Relaxed structures from a DFT study of gaseous RuO2Br2; name: dibromodioxoruthenium

They can include metastable forms and fragments. An ion may have rearranged or come apart. Learned potentials proposed many of the starting structures.

The neutral form of RuO2Br2 (2 Br, 2 O and 1 Ru atoms, singlet), relaxed in ωB97X-D3(BJ):
5
pbc="F F F"
Ru 0.307 0.011 -0.223
O 0.715 -1.421 -0.91
O 1.029 1.477 -0.354
Br -0.053 -0.39 2.066
Br -1.997 0.324 -0.579

The cation of RuO2Br2 (2 Br, 2 O and 1 Ru atoms, charge +1, doublet), relaxed in ωB97X-D3(BJ):
5
pbc="F F F"
Ru 0.209 0.008 -0.157
O 0.695 -1.354 -0.904
O 0.99 1.419 -0.368
Br 0.102 -0.413 2.086
Br -1.996 0.34 -0.657

The anion of RuO2Br2 (2 Br, 2 O and 1 Ru atoms, charge -1, doublet), relaxed in ωB97X-D3(BJ):
5
pbc="F F F"
Ru 0.268 -0.001 -0.182
O 0.83 -1.41 -0.929
O 1.109 1.458 -0.374
Br -0.14 -0.392 2.162
Br -2.067 0.345 -0.677
